Relaxed structures from a DFT study of C at the asymmetric 52.2° grain boundary (3 -4 0)/(2 -11 10) (Σ75) in CsCl-type RuAl

They can include metastable forms and reference structures, such as a clean host or a free molecule. Learned potentials proposed many of the starting structures, and made any amorphous part.

A form of the boundary (Al155C12Ru155), relaxed in r2SCAN:
322
Lattice="8.9491 0 0.0042 -2.983 14.9152 -0.005 2.1578 -1.7279 32.0621" pbc="T T T"
Ru -1.492 7.458 0
Ru 1.506 7.453 -0.001
Ru 4.476 7.455 -0.001
Al 0.003 5.372 0.29
Al 2.978 5.371 0.284
Al 5.971 5.368 0.285
Ru 1.489 3.283 0.609
Ru 4.47 3.289 0.61
Ru 7.46 3.287 0.61
Al -0.013 1.193 0.896
Al 2.979 1.193 0.9
Al 5.972 1.199 0.896
Ru -1.499 14.018 1.189
Ru 1.494 14.019 1.184
Ru 4.47 14.021 1.19
Al 0 11.924 1.456
Al 2.996 11.927 1.475
Al 5.953 11.927 1.47
Ru -1.495 9.842 1.803
Ru 1.501 9.844 1.802
Ru 4.479 9.838 1.811
Al 0.005 7.759 2.096
Al 3.001 7.754 2.102
Al 5.969 7.753 2.105
Ru 1.502 5.671 2.375
Ru 4.481 5.659 2.369
Ru 7.464 5.662 2.384
Al -0.008 3.581 2.706
Al 2.964 3.581 2.704
Al 5.976 3.587 2.714
Ru 1.467 1.486 2.972
Ru 4.478 1.507 2.979
Ru 7.439 1.492 3.008
Al 0.002 14.335 3.251
Al 2.974 14.322 3.277
Al 5.937 14.319 3.283
Ru -1.5 12.221 3.528
Ru 1.485 12.216 3.531
Ru 4.477 12.224 3.572
Al 0.007 10.144 3.899
Al 2.998 10.146 3.93
Al 5.967 10.142 3.924
Ru 1.516 8.079 4.18
Ru 4.492 8.053 4.211
Ru 7.479 8.077 4.188
Al 0.024 5.958 4.431
Al 3.01 5.955 4.446
Al 5.982 5.959 4.447
Ru 1.463 3.858 4.806
Ru 4.458 3.877 4.786
Ru 7.463 3.859 4.839
Al 2.947 1.817 5.033
Al -0.029 1.791 5.087
Al 5.938 1.832 5.12
Ru 1.469 -0.26 5.336
Ru 7.409 -0.261 5.413
Ru 4.458 -0.223 5.361
Al 2.941 12.518 5.525
Al -0.029 12.632 5.475
Al 6.026 12.503 5.585
Ru 4.484 10.411 6.077
Ru -1.42 10.459 6.072
Ru 1.445 10.471 6.112
Al 0.065 8.345 6.262
Al 3.006 8.348 6.293
Al 6.034 8.367 6.286
Ru 1.546 6.25 6.518
Ru 7.531 6.274 6.52
Ru 4.554 6.26 6.589
Al 2.929 4.179 6.826
Al 5.947 4.244 6.79
Al 0.007 4.199 6.879
C -0.018 11.401 7.246
Al 8.945 -0.156 7.312
Ru 1.374 2.098 7.32
Ru 4.348 2.197 7.281
Al 2.92 0.074 7.36
Al 5.872 0.055 7.472
Ru 4.393 12.8 7.548
Ru 7.286 2.181 7.638
Ru 1.472 12.881 7.577
Ru -1.405 12.792 7.782
Al 6.008 10.769 8.049
Al 2.994 10.714 8.159
Al 3.064 6.299 8.463
Al 0.113 6.474 8.472
Al 6.212 6.468 8.521
Ru 1.637 8.498 8.535
Ru 7.595 8.65 8.456
C 8.939 1.49 8.595
C 5.611 2.967 8.586
Ru 4.634 8.544 8.591
Ru 0.48 10.931 9.088
Ru 1.162 0.212 9.591
Ru 4.347 4.189 9.617
Al 5.716 13.006 9.588
Ru 5.2 1.303 9.748
C 3.124 8.952 9.743
C 6.117 9.6 9.722
Ru 3.057 13.322 9.652
Al 0.519 13.974 9.7
Al 2.72 2.209 9.774
Ru 0.151 2.881 9.947
Al 7.568 0.635 9.987
C 2.107 11.589 10.057
Al 6.716 3.513 10.298
Al 1.524 4.975 10.474
Ru 7.921 5.734 10.495
Ru 3.017 7.126 10.707
Al 0.467 7.758 10.842
Al 5.404 6.237 10.925
Ru 6.919 8.33 10.978
Ru 2.076 9.81 11.154
Ru 6.134 11.081 11.168
Al 4.573 9.109 11.263
Al -0.454 10.393 11.397
Al 3.706 11.858 11.59
Ru 1.103 12.427 11.553
Al -1.342 13.271 11.674
Ru 3.138 0.432 11.783
Ru 5.159 13.923 11.762
Al 5.599 -0.297 11.879
Al 0.652 1.162 11.989
Ru 7.099 1.817 12.11
Al 4.614 2.48 12.117
Ru 2.156 3.221 12.145
Al 8.578 3.934 12.391
Ru 6.028 4.541 12.535
Al 3.529 5.312 12.663
Ru 1.077 6.036 12.702
Al 7.517 6.648 12.918
Ru 5.02 7.386 13.03
Al 2.544 8.091 13.137
Ru 0.05 8.76 13.161
Al 6.538 9.484 13.323
Ru 4.065 10.193 13.392
Al 1.566 10.861 13.546
Ru -0.917 11.577 13.558
Al 5.587 12.255 13.692
Ru 3.085 12.96 13.766
Al 0.598 13.686 13.828
Ru 1.113 -0.548 13.928
Al 7.576 0.123 14.034
Ru 5.085 0.832 14.102
Al 2.605 1.522 14.129
Ru 9.077 2.221 14.27
Al 6.586 2.885 14.422
Ru 4.079 3.588 14.458
Al 1.603 4.293 14.532
Ru 8.059 4.979 14.719
Al 5.565 5.671 14.834
Ru 3.064 6.386 14.959
Al 0.572 7.088 15.041
Ru 7.032 7.794 15.191
Al 4.539 8.51 15.296
Ru 2.058 9.184 15.37
Al -0.431 9.892 15.468
Ru 6.036 10.576 15.607
Al 3.551 11.269 15.681
Ru 1.06 11.981 15.76
Al -1.408 12.658 15.853
Ru 5.062 13.339 15.96
Al 2.578 14.047 16.025
Ru 3.077 -0.16 16.101
Al 9.547 0.521 16.208
Ru 7.079 1.199 16.301
Al 4.588 1.911 16.38
Ru 2.103 2.604 16.453
Al 8.57 3.288 16.593
Ru 6.081 3.996 16.69
Al 3.6 4.669 16.765
Ru 1.107 5.386 16.87
Al 7.567 6.091 17.02
Ru 5.075 6.794 17.102
Al 2.574 7.508 17.227
Ru 0.081 8.201 17.342
Al 6.536 8.887 17.529
Ru 4.06 9.592 17.603
Al 1.553 10.295 17.639
Ru -0.938 10.959 17.791
Al 5.534 11.658 17.931
Ru 3.054 12.348 17.959
Al 0.563 13.057 18.027
Ru 7.026 13.728 18.133
Al 7.541 -0.506 18.233
Ru 5.055 0.219 18.295
Al 2.552 0.924 18.369
Ru 9.056 1.603 18.502
Al 6.573 2.318 18.514
Ru 4.074 2.987 18.669
Al 1.601 3.696 18.737
Ru 8.089 4.42 18.899
Al 5.596 5.089 18.924
Ru 3.119 5.793 19.03
Al 0.622 6.531 19.143
Ru 7.062 7.144 19.358
Al 4.61 7.867 19.398
Ru 2.111 8.639 19.526
Al -0.439 9.246 19.67
Ru 5.983 9.958 19.916
Al 3.525 10.7 19.944
Ru 1.04 11.363 19.95
Al 7.488 12.018 20.071
Al 2.541 13.477 20.182
Ru 2.98 -0.744 20.299
Ru 5.001 12.747 20.278
Al 9.481 -0.091 20.386
Ru 7.036 0.752 20.508
Al 4.433 1.322 20.471
Al 8.593 2.787 20.664
Al 3.566 4.07 20.798
Ru 2.005 2.098 20.893
Ru 6.063 3.37 20.907
Ru 1.22 4.849 21.082
Al 2.736 6.943 21.136
Al 7.672 5.422 21.219
Ru 5.122 6.053 21.354
Ru 0.218 7.446 21.566
Al 6.615 8.204 21.587
Al 1.423 9.667 21.763
C 6.032 1.591 22.004
Ru 7.988 10.299 22.114
Al 0.571 12.545 22.074
C 2.022 3.579 22.339
C 5.015 4.228 22.318
Al 5.419 10.971 22.287
Ru 2.94 11.876 22.313
Al 7.62 -0.794 22.361
Ru 5.082 -0.142 22.408
Ru 3.792 8.991 22.444
Al 2.423 0.174 22.473
Ru 6.977 12.968 22.47
Ru 7.659 2.249 22.973
Ru 3.505 4.636 23.47
Ru 6.502 4.681 23.526
Al 1.927 6.712 23.54
C 2.528 10.212 23.475
C -0.8 11.69 23.466
Ru 0.544 4.53 23.604
Al 8.026 6.706 23.589
Al 5.075 6.881 23.598
Al 5.145 2.466 23.902
Al 2.131 2.411 24.012
Ru 9.544 0.387 24.279
Ru 0.853 10.998 24.423
Ru 6.667 0.299 24.484
Ru 3.746 0.38 24.513
Al 2.267 13.125 24.588
Ru 6.765 11.081 24.741
Al 5.219 13.106 24.701
Al -0.806 13.336 24.748
C 8.157 1.779 24.815
Ru 3.791 10.982 24.779
Al 5.21 9 25.234
Al 8.132 8.981 25.181
Al 2.192 8.935 25.271
Ru 0.608 6.905 25.541
Ru 3.585 6.92 25.472
Ru 6.593 6.93 25.542
Al 2.105 4.812 25.775
Al 5.134 4.832 25.768
Al 8.074 4.835 25.799
Ru 6.694 2.709 25.949
Ru 9.559 2.72 25.989
Ru 3.655 2.768 25.984
Al 2.113 0.676 26.476
Al 5.199 0.662 26.536
Al 8.168 0.548 26.585
Ru 0.73 13.44 26.648
Ru 3.682 13.403 26.7
Ru 6.67 13.439 26.725
Al 2.201 11.347 26.94
Al 5.192 11.362 27.027
Al 8.168 11.389 26.974
Ru 0.676 9.321 27.222
Ru 3.681 9.302 27.275
Ru 6.676 9.322 27.255
Al 2.157 7.221 27.614
Al 5.129 7.225 27.614
Al 8.115 7.222 27.63
Ru 3.647 5.127 27.85
Ru 0.66 5.103 27.873
Ru 6.623 5.1 27.881
Al 2.172 3.037 28.136
Al 5.141 3.034 28.131
Al 8.132 3.035 28.161
Ru 3.662 0.956 28.488
Ru 6.654 0.963 28.53
Ru 9.639 0.958 28.533
Al 8.137 -1.156 28.809
Al 2.202 -1.139 28.777
Al 5.165 -1.142 28.784
Ru 0.7 11.688 29.053
Ru 3.661 11.672 29.082
Ru 6.672 11.694 29.089
Al 2.163 9.592 29.347
Al 5.175 9.598 29.357
Al 8.147 9.598 29.355
Ru 0.675 7.517 29.676
Ru 3.658 7.521 29.692
Ru 6.638 7.509 29.686
Al 2.17 5.427 29.955
Al 5.138 5.425 29.959
Al 8.134 5.421 29.964
Ru 3.66 3.341 30.249
Ru 6.638 3.335 30.259
Ru 9.634 3.338 30.258
Al 2.186 1.253 30.591
Al 5.143 1.253 30.586
Al 8.139 1.256 30.605
Ru 3.669 -0.841 30.871
Ru 6.645 -0.84 30.877
Ru 9.638 -0.838 30.871
Al 2.167 11.981 31.165
Al 5.16 11.986 31.16
Al 8.152 11.986 31.165
Ru 0.679 9.893 31.451
Ru 3.669 9.891 31.45
Ru 6.65 9.896 31.452
Al 2.168 7.812 31.775
Al 5.161 7.808 31.777
Al 8.136 7.808 31.771

A form of the boundary (Al155C12Ru155), relaxed in r2SCAN:
322
Lattice="8.9491 0 0.0095 -2.983 14.9152 0.0038 2.1592 -0.5546 32.0491" pbc="T T T"
Ru -1.491 7.458 0
Al 2.98 5.363 0.248
Al -0.002 5.365 0.256
Al 5.974 5.361 0.256
Ru 1.489 3.277 0.565
Ru 4.472 3.278 0.567
Ru 7.461 3.276 0.568
Al -0.006 1.188 0.887
Al 2.98 1.188 0.897
Al 5.966 1.192 0.886
Ru -1.5 14.015 1.204
Ru 1.494 14.015 1.198
Ru 4.468 14.019 1.199
Al -0.007 11.934 1.515
Al 2.996 11.93 1.517
Al 5.954 11.932 1.522
Ru -1.493 9.847 1.836
Ru 1.495 9.85 1.832
Ru 4.482 9.842 1.84
Al 0.002 7.763 2.103
Al 2.996 7.764 2.104
Al 5.975 7.757 2.104
Ru 1.501 5.673 2.333
Ru 4.478 5.662 2.328
Ru 7.467 5.665 2.349
Al 0 3.575 2.643
Al 2.977 3.569 2.645
Al 5.965 3.574 2.649
Ru 1.468 1.483 2.976
Ru 4.476 1.49 2.975
Ru 7.446 1.482 2.985
Al -0.003 14.327 3.277
Al 2.975 14.316 3.3
Al 5.932 14.312 3.296
Ru -1.514 12.22 3.599
Ru 1.499 12.216 3.586
Ru 4.466 12.231 3.625
Al -0.001 10.158 3.936
Al 3.007 10.153 3.962
Al 5.97 10.154 3.965
Ru 1.511 8.093 4.192
Ru 4.499 8.061 4.2
Ru 7.474 8.087 4.207
Al 0.035 5.965 4.398
Al 2.998 5.96 4.389
Al 5.975 5.953 4.39
Ru 1.481 3.863 4.723
Ru 4.459 3.875 4.725
Ru 7.462 3.86 4.724
Al 2.964 1.796 5.036
Al 5.954 1.81 5.094
Al 8.908 1.804 5.099
Ru 4.423 14.634 5.428
Ru -1.548 14.654 5.359
Ru 1.485 14.653 5.412
Al -0.011 12.677 5.51
Al 2.934 12.53 5.664
Al 5.979 12.524 5.683
Ru 4.515 10.421 6.108
Ru 1.446 10.493 6.122
Ru -1.416 10.474 6.173
Al 0.05 8.324 6.276
Al 3.023 8.377 6.285
Al 6.035 8.352 6.334
Ru 7.483 6.21 6.451
Ru 1.572 6.254 6.493
Ru 4.524 6.267 6.503
Al 0.015 4.203 6.742
Al 5.947 4.173 6.698
Al 2.966 4.203 6.753
Ru 1.424 2.182 7.241
Ru 4.376 2.211 7.222
C 0.041 11.491 7.196
Al 2.853 0.063 7.319
Al 8.902 -0.033 7.368
Ru 7.447 2.2 7.406
Al 5.85 0.133 7.485
Ru 4.398 12.832 7.706
Ru -1.486 12.821 7.881
Al 3 10.718 8.114
Ru 1.444 12.738 8.054
Al 5.937 10.663 8.238
Al 0.11 6.327 8.402
Al 6.07 6.293 8.479
Al 3.1 6.427 8.482
Ru 7.603 8.331 8.483
Ru 1.623 8.545 8.474
C 9 1.809 8.566
Ru 4.608 8.555 8.598
C 4.357 3.413 8.717
Ru -0.332 10.618 8.887
Ru 1.261 0.589 9.591
C 3.092 9.265 9.644
Al 3.775 -0.057 9.727
C -1.68 11.752 9.728
Al 5.732 13.441 9.659
Ru 3.194 14.017 9.725
Ru 5.227 2.024 9.842
Ru 0.161 3.337 9.848
C 2.203 12.221 9.864
Al 7.593 1.231 9.988
Al 2.654 2.687 9.955
Ru 4.195 4.764 10.111
Al 6.69 4.067 10.314
Ru 7.89 6.245 10.505
Al 1.533 5.466 10.56
Ru 2.981 7.576 10.735
Al 5.451 7.001 10.849
Al 0.427 8.272 10.784
Ru 6.948 9.048 10.822
Ru 2.035 10.399 10.901
Al 4.57 9.675 11.138
Ru 6.138 11.698 11.342
Al -0.411 11.047 11.413
Ru 1.18 13.05 11.436
Al 3.696 12.423 11.551
Al -1.299 13.877 11.703
Ru 5.181 14.526 11.78
Al 5.629 0.331 11.911
Ru 3.158 1.012 11.874
Al 0.663 1.727 11.994
Ru 7.12 2.414 12.141
Al 4.629 3.098 12.204
Ru 2.132 3.781 12.232
Al 8.582 4.496 12.404
Ru 6.059 5.192 12.529
Al 3.562 5.88 12.68
Ru 1.048 6.61 12.72
Al 7.499 7.327 12.831
Ru 5.015 8.009 13.008
Al 2.544 8.681 13.061
Ru 0.091 9.359 13.107
Al 6.561 10.054 13.306
Ru 4.058 10.763 13.323
Al 1.583 11.453 13.449
Ru -0.884 12.184 13.546
Al 5.581 12.857 13.695
Ru 3.089 13.546 13.745
Al 0.628 14.264 13.822
Ru 1.132 0.052 13.947
Al 7.582 0.721 14.051
Ru 5.102 1.434 14.133
Al 2.615 2.122 14.186
Ru 9.08 2.813 14.3
Al 6.587 3.514 14.429
Ru 4.088 4.189 14.498
Al 1.602 4.893 14.576
Ru 8.064 5.603 14.711
Al 5.569 6.27 14.825
Ru 3.071 6.993 14.941
Al 0.583 7.695 15.033
Ru 7.047 8.375 15.153
Al 4.555 9.101 15.275
Ru 2.069 9.778 15.328
Al -0.41 10.462 15.439
Ru 6.056 11.167 15.555
Al 3.571 11.858 15.632
Ru 1.083 12.554 15.724
Al -1.393 13.253 15.831
Ru 5.064 13.947 15.94
Al 5.571 -0.27 16.024
Ru 3.095 0.429 16.107
Al 9.552 1.123 16.216
Ru 7.076 1.821 16.323
Al 4.589 2.517 16.415
Ru 2.104 3.208 16.492
Al 8.57 3.913 16.608
Ru 6.091 4.597 16.719
Al 3.604 5.274 16.772
Ru 1.112 6 16.894
Al 7.576 6.681 17.014
Ru 5.089 7.382 17.107
Al 2.591 8.106 17.222
Ru 0.095 8.772 17.336
Al 6.557 9.482 17.471
Ru 4.071 10.187 17.549
Al 1.572 10.862 17.618
Ru -0.92 11.562 17.747
Al 5.544 12.253 17.861
Ru 3.057 12.942 17.914
Al 0.577 13.655 17.996
Ru 7.027 14.324 18.1
Al 7.531 0.112 18.225
Ru 5.07 0.83 18.302
Al 2.578 1.518 18.352
Ru 9.043 2.192 18.501
Al 6.576 2.922 18.598
Ru 4.102 3.612 18.724
Al 1.598 4.322 18.741
Ru 8.069 5.017 18.94
Al 5.615 5.694 18.986
Ru 3.144 6.367 19.039
Al 0.66 7.049 19.216
Ru 7.111 7.765 19.327
Al 4.597 8.495 19.368
Ru 2.1 9.183 19.518
Al -0.423 9.88 19.643
Ru 6.027 10.595 19.815
Al 3.53 11.277 19.844
Ru 1.039 11.962 19.906
Al 7.496 12.649 20.053
Al 2.53 14.045 20.136
Ru 5.002 13.363 20.173
Ru 2.978 -0.151 20.267
Al 9.459 0.499 20.344
Al 4.463 1.952 20.496
Ru 6.979 1.326 20.611
Al 8.57 3.328 20.634
Ru 2.021 2.678 20.705
Al 3.589 4.7 20.909
Ru 6.125 3.977 21.146
Ru 1.211 5.328 21.225
Al 2.708 7.375 21.198
Al 7.732 6.104 21.263
Ru 5.178 6.799 21.312
Ru 0.269 8.131 21.542
Al 6.627 8.91 21.488
Al 1.469 10.308 21.733
Ru 3.964 9.611 21.937
Al 5.505 11.689 22.093
Al 0.567 13.144 22.059
C 5.957 2.154 22.183
Ru 7.999 11.038 22.199
Ru 2.932 12.351 22.205
Ru 4.966 0.359 22.323
C 9.84 2.624 22.319
Al 4.384 14.432 22.32
Al 2.427 0.934 22.388
C 5.067 5.11 22.403
Ru 6.898 13.786 22.456
Ru 8.491 3.757 23.16
C 3.802 10.962 23.33
Ru 3.552 5.821 23.449
C -0.841 12.566 23.481
Ru 6.536 5.831 23.573
Ru 0.556 6.044 23.565
Al 5.06 7.948 23.565
Al 8.05 8.048 23.645
Al 2.089 8.082 23.568
Al 2.222 3.712 23.809
Al 5.16 3.658 23.933
Ru 6.715 1.637 23.994
Ru 9.645 1.554 24.166
Ru 3.761 1.544 24.341
Ru 0.712 12.176 24.641
Al 2.309 14.243 24.562
Al 5.307 14.313 24.728
Al -0.743 14.409 24.679
Ru 3.783 12.164 24.825
Ru 6.735 12.194 24.806
C 8.118 2.884 24.851
Al 2.212 10.202 25.349
Al 5.193 10.172 25.294
Al 8.144 10.172 25.305
Ru 3.635 8.108 25.544
Ru 6.588 8.121 25.554
Ru 0.676 8.166 25.596
Al 2.124 6.024 25.713
Al 5.136 5.998 25.762
Al 8.109 6.052 25.771
Ru 6.713 3.882 25.925
Ru 9.575 3.901 25.874
Ru 3.645 3.954 25.939
Al 5.225 1.846 26.383
Al 2.18 1.851 26.364
Al 8.17 1.698 26.537
Ru 3.736 -0.259 26.619
Ru 6.674 -0.278 26.635
Ru 9.707 -0.278 26.688
Al -0.749 12.571 26.948
Al 2.205 12.565 26.953
Al 5.196 12.58 27.011
Ru 0.697 10.516 27.323
Ru 3.7 10.5 27.322
Ru 6.678 10.512 27.324
Al 8.125 8.41 27.649
Al 2.185 8.423 27.657
Al 5.161 8.415 27.658
Ru 0.685 6.289 27.84
Ru 3.66 6.314 27.847
Ru 6.648 6.282 27.855
Al 2.189 4.222 28.082
Al 5.152 4.223 28.085
Al 8.16 4.218 28.111
Ru 3.693 2.145 28.422
Ru 9.673 2.155 28.448
Ru 6.66 2.159 28.461
Al 5.184 0.059 28.748
Al 8.163 0.048 28.77
Al 2.227 0.063 28.751
Ru 0.714 12.893 29.062
Ru 3.683 12.886 29.072
Ru 6.691 12.892 29.071
Al 2.194 10.801 29.398
Al 5.182 10.806 29.402
Al 8.159 10.801 29.404
Ru 0.692 8.71 29.698
Ru 3.681 8.713 29.719
Ru 6.658 8.702 29.714
Al 2.184 6.619 29.943
Al 5.163 6.612 29.943
Al 8.157 6.613 29.944
Ru 3.677 4.533 30.207
Ru 6.664 4.526 30.215
Ru 9.652 4.529 30.211
Al 2.205 2.443 30.525
Al 5.163 2.445 30.53
Al 8.166 2.442 30.532
Ru 3.691 0.356 30.848
Ru 6.665 0.361 30.849
Ru 9.659 0.361 30.843
Al 2.193 13.184 31.161
Al 5.179 13.188 31.15
Al 8.165 13.187 31.16
Ru 0.698 11.099 31.48
Ru 3.687 11.097 31.48
Ru 6.67 11.099 31.482
Al 2.185 9.015 31.791
Al 5.179 9.013 31.799
Al 8.161 9.01 31.791
Ru 6.669 6.915 32.046
Ru 3.65 6.906 32.05
